Relaxed surfaces of LaGaO3 (R-3c)

Miller indices refer to the conventional cell with roughly a = 5.5 Å, c = 13.3 Å. A slab's termination, or an adsorbate's site, needn't be the most stable one. Unless it was free, the lattice is the bulk crystal's, which may come from another functional.

A (12-32) slab (12 Ga, 12 La and 36 O atoms), relaxed in r2SCAN:
60
Lattice="7.7841 0 0 -3.7779 8.668 0 0 0 26.1239" pbc="T T F"
O -0.806 4.143 7.385
La -1.651 6.126 7.942
O 4.228 1.802 8.258
O -0.179 7.692 8.678
Ga 0.137 3.6 8.795
O -3.446 8.02 8.769
Ga 3.812 3.409 8.918
O 1.942 3.298 8.973
La 5.842 0.458 9.236
O 4.455 5.107 9.191
La 2.103 0.791 9.564
O -0.133 5.086 9.925
O -0.44 2.259 9.986
O 2.087 6.82 10.264
Ga 4.012 6.96 10.377
Ga 0.136 6.943 10.456
O 3.966 3.046 10.778
O -1.851 6.983 10.754
O 4.139 0.183 11.027
La 5.851 4.388 11.414
La 2.009 4.465 11.368
O 3.812 8.583 11.537
O 1.909 1.64 11.882
Ga -0.035 1.755 12.062
O 3.821 5.861 12.067
Ga 3.897 1.747 12.177
O 5.836 1.89 12.437
O 0.271 6.381 12.362
O 0.201 3.618 12.661
La 2.068 7.87 13.041
La -1.916 7.805 13.083
O 3.729 3.389 13.463
O -1.906 5.117 13.687
O 3.659 0.626 13.762
Ga 0.033 5.26 13.947
O 0.109 1.146 14.057
Ga 3.965 5.251 14.062
O 2.021 5.367 14.242
O 4.124 7.092 14.587
La 5.863 2.619 14.71
La 1.921 2.542 14.756
O -0.209 6.824 15.097
O -0.036 3.96 15.346
O 5.781 0.023 15.37
Ga 7.702 0.047 15.747
Ga 3.794 0.064 15.667
O 1.843 0.186 15.859
O 4.37 4.748 16.138
O 4.063 1.921 16.199
La 1.827 6.216 16.56
O -0.525 1.9 16.933
La -1.912 6.549 16.888
Ga 0.118 3.598 17.206
O 1.988 3.709 17.151
Ga 3.793 3.406 17.329
O 3.599 7.654 17.355
O 0.331 7.983 17.446
O -0.298 5.204 17.866
La 5.581 0.881 18.182
O 4.736 2.864 18.739

A (02-21) slab (20 Ga, 20 La and 60 O atoms), relaxed in r2SCAN:
100
Lattice="5.531 0 0 0 18.0841 0 0 0 27.4268" pbc="T T F"
O 2.478 9.488 7.945
O 3.573 5.4 8.015
La 0.224 9.76 8.132
O 0.827 14.522 8.05
O 4.226 11.784 8.421
Ga 5.519 13.057 8.627
O 1.126 3.087 8.66
Ga 2.741 3.926 8.655
La 2.793 7.341 9.033
O 0.367 7.417 8.966
La 5.51 16.446 9.028
O 3.225 16.144 9.119
O 1.339 11.865 9.184
O 4.121 2.919 9.406
Ga 2.886 10.702 9.458
O 1.337 0.302 9.716
Ga 0.123 1.756 9.658
La 5.43 4.967 9.976
O 4.306 9.453 9.977
La 2.633 14.06 10.092
O 2.282 4.86 10.3
O 5.029 13.789 10.312
O 4.282 0.434 10.382
O 1.445 9.523 10.457
Ga 2.773 17.29 10.594
Ga 0.049 8.159 10.805
O 4.077 6.919 11.035
O 1.232 15.959 11.015
O 3.17 11.535 11.264
O 0.462 2.369 11.433
La 2.864 2.389 11.45
La 0.033 11.461 11.457
O 1.364 7.013 11.654
O 4.061 16.044 11.692
Ga 2.805 5.694 11.984
Ga 5.499 14.759 11.99
O 4.345 4.456 12.148
O 1.508 13.527 12.24
O 2.412 0.029 12.423
La 2.79 9.033 12.456
La 0.005 18.016 12.451
O 5.19 8.971 12.561
O 1.573 4.521 12.942
O 4.261 13.568 12.944
Ga 0.067 3.292 13.112
Ga 2.795 12.319 13.099
O 1.367 11.017 13.395
O 4.116 2.009 13.501
La 0.092 6.537 13.713
O 3.241 6.537 13.713
O 0.422 15.579 13.713
La 2.813 15.579 13.713
O 4.116 11.066 13.925
O 1.367 2.057 14.032
Ga 2.795 0.756 14.328
Ga 0.067 9.783 14.315
O 1.573 8.554 14.485
O 4.261 17.591 14.483
O 5.19 4.104 14.866
La 2.79 4.041 14.971
O 2.412 13.045 15.004
La 0.005 13.143 14.976
O 1.508 17.632 15.187
O 4.345 8.619 15.279
Ga 2.805 7.381 15.443
Ga 5.499 16.4 15.437
O 4.061 15.115 15.735
O 1.364 6.062 15.773
La 0.033 1.614 15.97
O 0.462 10.706 15.994
La 2.864 10.686 15.976
O 3.17 1.54 16.163
O 4.077 6.155 16.391
O 1.232 15.2 16.411
Ga 0.049 4.916 16.622
Ga 2.773 13.869 16.832
O 1.445 3.551 16.969
O 4.282 12.64 17.045
O 2.282 8.215 17.127
O 5.029 17.369 17.115
La 2.633 17.099 17.335
O 4.306 3.622 17.45
La 5.43 8.108 17.451
O 1.337 12.773 17.71
Ga 0.123 11.319 17.768
Ga 2.886 2.372 17.969
O 4.121 10.156 18.021
O 1.339 1.209 18.243
O 3.225 15.015 18.307
La 2.793 5.734 18.394
La 5.51 14.712 18.399
O 0.367 5.658 18.461
Ga 5.519 0.018 18.8
Ga 2.741 9.149 18.772
O 1.126 9.988 18.767
O 4.226 1.29 19.005
La 0.224 3.314 19.295
O 3.573 7.675 19.412
O 0.827 16.637 19.377
O 2.478 3.587 19.481
